Relaxed surfaces of Ba2InO3F (P4/nmm)

Miller indices refer to the conventional cell with roughly a = 4.2 Å, c = 14.2 Å. A slab's termination, or an adsorbate's site, needn't be the most stable one. Unless it was free, the lattice is the bulk crystal's, which may come from another functional.

A (001) slab (4 Ba, 2 F, 2 In and 6 O atoms), relaxed in RPBE:
14
Lattice="4.2676 0 0 0 4.2676 0 0 0 28.1173" pbc="T T F"
F 3.201 3.201 8.077
Ba 1.067 1.067 8.704
O 3.201 1.067 10.392
O 1.067 3.201 10.392
In 3.201 3.201 10.751
Ba 1.067 1.067 12.63
O 3.201 3.201 12.908
O 1.067 1.067 15.21
Ba 3.201 3.201 15.487
In 1.067 1.067 17.367
O 3.201 1.067 17.725
O 1.067 3.201 17.725
Ba 3.201 3.201 19.414
F 1.067 1.067 20.04

A (001) slab with H added as an adsorbate (8 Ba, 4 F, 1 H, 4 In and 12 O atoms, net moment 1 μB), relaxed in RPBE with the first 18 atoms held:
29
Lattice="4.2676 4.2676 0 -4.2676 4.2676 0 0 0 28.1173" pbc="T T F"
F -1.067 3.201 6.827
F 3.201 3.201 6.827
Ba 1.067 1.067 7.454
Ba 1.067 5.334 7.454
O -1.067 1.067 9.142
O -3.201 3.201 9.142
O 1.067 3.201 9.142
O -1.067 5.334 9.142
In -1.067 3.201 9.501
In 3.201 3.201 9.501
Ba 1.067 1.067 11.38
Ba 1.067 5.334 11.38
O -1.067 3.201 11.658
O 3.201 3.201 11.658
O 1.067 1.067 13.96
O 1.067 5.334 13.96
Ba -1.067 3.201 14.237
Ba 3.201 3.201 14.237
In 1.072 1.074 16.117
In 1.063 5.328 16.117
O -3.201 3.201 16.44
O 1.064 3.201 16.511
O -1.067 5.334 16.499
O 3.2 5.333 16.453
Ba -1.103 3.178 18.162
Ba -1.026 7.495 18.163
F -3.267 5.232 18.79
F 1.128 5.434 18.794
H -0.53 7.839 22.43

A (001) slab with H added as an adsorbate (8 Ba, 4 F, 1 H, 4 In and 12 O atoms, net moment 0.4 μB), relaxed in RPBE with the first 18 atoms held:
29
Lattice="4.2676 4.2676 0 -4.2676 4.2676 0 0 0 28.1173" pbc="T T F"
F -1.067 3.201 6.827
F 3.201 3.201 6.827
Ba 1.067 1.067 7.454
Ba 1.067 5.334 7.454
O -1.067 1.067 9.142
O -3.201 3.201 9.142
O 1.067 3.201 9.142
O -1.067 5.334 9.142
In -1.067 3.201 9.501
In 3.201 3.201 9.501
Ba 1.067 1.067 11.38
Ba 1.067 5.334 11.38
O -1.067 3.201 11.658
O 3.201 3.201 11.658
O 1.067 1.067 13.96
O 1.067 5.334 13.96
Ba -1.067 3.201 14.237
Ba 3.201 3.201 14.237
In -3.201 5.324 16.103
In 1.067 5.357 16.135
O 1.066 3.2 16.461
O -1.064 1.084 16.582
O -3.201 3.21 16.635
O -1.07 5.352 16.582
Ba -0.992 3.254 18.201
Ba 3.125 3.254 18.201
F 1.068 4.901 18.96
F -3.218 5.176 20.03
H -3.211 5.186 21.002

A (001) slab (4 Ba, 2 F, 2 In and 6 O atoms), relaxed in r2SCAN:
14
Lattice="4.1715 0 0 0 4.1715 0 0 0 27.7355" pbc="T T F"
F 3.129 3.129 8.062
Ba 1.043 1.043 8.596
O 3.129 1.043 10.261
O 1.043 3.129 10.261
In 3.129 3.129 10.6
Ba 1.043 1.043 12.454
O 3.129 3.129 12.722
O 1.043 1.043 15.014
Ba 3.129 3.129 15.282
In 1.043 1.043 17.135
O 3.129 1.043 17.474
O 1.043 3.129 17.474
Ba 3.129 3.129 19.139
F 1.043 1.043 19.673

A (001) slab (8 Ba, 4 F, 4 In and 12 O atoms), relaxed in r2SCAN with the first 14 atoms held:
28
Lattice="4.1715 0 0 0 4.1715 0 0 0 41.685" pbc="T T F"
O 1.043 1.043 15.004
Ba 3.129 3.129 15.285
In 1.043 1.043 17.105
O 3.129 1.043 17.466
O 1.043 3.129 17.466
Ba 3.129 3.129 19.154
F 1.043 1.043 19.836
F 3.129 3.129 21.85
Ba 1.043 1.043 22.531
O 3.129 1.043 24.219
O 1.043 3.129 24.219
In 3.129 3.129 24.58
Ba 1.043 1.043 26.4
O 3.129 3.129 26.681
F 3.129 3.129 8.062
Ba 1.043 1.043 8.592
O 3.129 1.043 10.254
O 1.043 3.129 10.254
In 3.129 3.129 10.592
Ba 1.043 1.043 12.445
O 3.129 3.129 12.714
O 1.043 1.043 28.971
Ba 3.129 3.129 29.24
In 1.043 1.043 31.093
O 3.129 1.043 31.431
O 1.043 3.129 31.431
Ba 3.129 3.129 33.093
F 1.043 1.043 33.623

A (001) slab with CO added as an adsorbate (16 Ba, 1 C, 8 F, 8 In and 25 O atoms), relaxed in r2SCAN with the first 28 atoms held:
58
Lattice="8.3555 0 0 0 8.3555 0 0 0 27.6566" pbc="T T F"
F 3.133 3.133 6.785
F 7.311 3.133 6.785
F 3.133 7.311 6.785
F 7.311 7.311 6.785
Ba 1.044 1.044 7.316
Ba 5.222 1.044 7.316
Ba 1.044 5.222 7.316
Ba 5.222 5.222 7.316
O 3.133 1.044 8.974
O 7.311 1.044 8.974
O 1.044 3.133 8.974
O 5.222 3.133 8.974
O 3.133 5.222 8.974
O 7.311 5.222 8.974
O 1.044 7.311 8.974
O 5.222 7.311 8.974
In 3.133 3.133 9.309
In 7.311 3.133 9.309
In 3.133 7.311 9.309
In 7.311 7.311 9.309
Ba 1.044 1.044 11.167
Ba 5.222 1.044 11.167
Ba 1.044 5.222 11.167
Ba 5.222 5.222 11.167
O 3.133 3.133 11.43
O 7.311 3.133 11.43
O 3.133 7.311 11.43
O 7.311 7.311 11.43
O 1.028 1.042 13.73
O 5.239 1.039 13.728
O 1.048 5.226 13.725
O 5.218 5.228 13.727
Ba 3.132 3.135 13.994
Ba 7.311 3.132 13.991
Ba 3.132 7.31 13.992
Ba 7.311 7.312 13.989
In 5.224 1.043 15.847
In 1.043 5.223 15.845
In 5.221 5.224 15.848
In 1.041 1.044 15.851
O 3.134 1.045 16.166
O 7.309 1.043 16.217
O 1.039 3.133 16.174
O 5.224 3.132 16.174
O 3.132 5.219 16.174
O 7.31 5.223 16.174
O 1.038 7.312 16.187
O 5.225 7.313 16.194
Ba 3.13 3.136 17.836
Ba 7.309 3.145 17.844
Ba 3.13 7.308 17.846
Ba 7.311 7.298 17.846
F 1.091 1.06 18.392
F 5.182 1.067 18.413
F 1.028 5.216 18.361
F 5.238 5.21 18.358
C 3.475 0.686 20.672
O 3.525 1.734 21.085
